Relaxed structures: AlN

A uniaxial stress strained AlN along [111]. Positive strain is tensile. The atoms and the rest of the lattice relaxed, so that the only stress is the imposed one.

AlN (F-43m), -0.5% uniaxial strain along [111], relaxed in r2SCAN (VASP):
{"group": "R3m", "cell": {"a": 3.09, "c": 7.526}, "sites": [["Al", "3a", 0, 0, 0.9997], ["N", "3a", 0, 0, 0.2503]]}

AlN (F-43m), -0.5% uniaxial strain along [111], relaxed in PBEsol (Quantum ESPRESSO):
{"group": "R3m", "cell": {"a": 3.1, "c": 7.548}, "sites": [["Al", "3a", 0, 0, 0.0003], ["N", "3a", 0, 0, 0.7497]]}

AlN (F-43m), -0.5% uniaxial strain along [111], relaxed in PBEsol+D3(BJ) (GPAW):
{"group": "R3m", "cell": {"a": 3.088, "c": 7.521}, "sites": [["Al", "3a", 0, 0, 0.0003], ["N", "3a", 0, 0, 0.7497]]}

AlN (F-43m), -0.5% uniaxial strain along [111], relaxed in LDA (SIESTA):
{"group": "R3m", "cell": {"a": 3.071, "c": 7.478}, "sites": [["Al", "3a", 0, 0, 0.0003], ["N", "3a", 0, 0, 0.7497]]}

AlN (F-43m), -1% uniaxial strain along [111], relaxed in r2SCAN (VASP):
{"group": "R3m", "cell": {"a": 3.093, "c": 7.488}, "sites": [["Al", "3a", 0, 0, 0.9995], ["N", "3a", 0, 0, 0.2505]]}

AlN (F-43m), -1% uniaxial strain along [111], relaxed in PBEsol (Quantum ESPRESSO):
{"group": "R3m", "cell": {"a": 3.102, "c": 7.51}, "sites": [["Al", "3a", 0, 0, 0.0006], ["N", "3a", 0, 0, 0.7494]]}

AlN (F-43m), -1% uniaxial strain along [111], relaxed in PBEsol+D3(BJ) (GPAW):
{"group": "R3m", "cell": {"a": 3.091, "c": 7.483}, "sites": [["Al", "3a", 0, 0, 0.0006], ["N", "3a", 0, 0, 0.7494]]}

AlN (F-43m), -1% uniaxial strain along [111], relaxed in LDA (SIESTA):
{"group": "R3m", "cell": {"a": 3.073, "c": 7.441}, "sites": [["Al", "3a", 0, 0, 0.0006], ["N", "3a", 0, 0, 0.7494]]}

AlN (F-43m), -1.5% uniaxial strain along [111], relaxed in PBEsol+D3(BJ) (GPAW):
{"group": "R3m", "cell": {"a": 3.094, "c": 7.445}, "sites": [["Al", "3a", 0, 0, 0.001], ["N", "3a", 0, 0, 0.749]]}

AlN (F-43m), -1.5% uniaxial strain along [111], relaxed in LDA (SIESTA):
{"group": "R3m", "cell": {"a": 3.075, "c": 7.403}, "sites": [["Al", "3a", 0, 0, 0.9991], ["N", "3a", 0, 0, 0.2509]]}

AlN (F-43m), -1.5% uniaxial strain along [111], other dimensions held, relaxed in r2SCAN (VASP):
{"group": "R3m", "cell": {"a": 3.088, "c": 7.451}, "sites": [["Al", "3a", 0, 0, 0.0007], ["N", "3a", 0, 0, 0.7493]]}

AlN (F-43m), -1.5% uniaxial strain along [111], other dimensions held, relaxed in PBEsol (Quantum ESPRESSO):
{"group": "R3m", "cell": {"a": 3.097, "c": 7.472}, "sites": [["Al", "3a", 0, 0, 0.0008], ["N", "3a", 0, 0, 0.7492]]}

AlN (F-43m), -1.5% uniaxial strain along [111], other dimensions held, relaxed in PBEsol+D3(BJ) (GPAW):
{"group": "R3m", "cell": {"a": 3.086, "c": 7.445}, "sites": [["Al", "3a", 0, 0, 0.0008], ["N", "3a", 0, 0, 0.7492]]}

AlN (F-43m), -1.5% uniaxial strain along [111], other dimensions held, relaxed in LDA (SIESTA):
{"group": "R3m", "cell": {"a": 3.068, "c": 7.403}, "sites": [["Al", "3a", 0, 0, 0.0008], ["N", "3a", 0, 0, 0.7492]]}
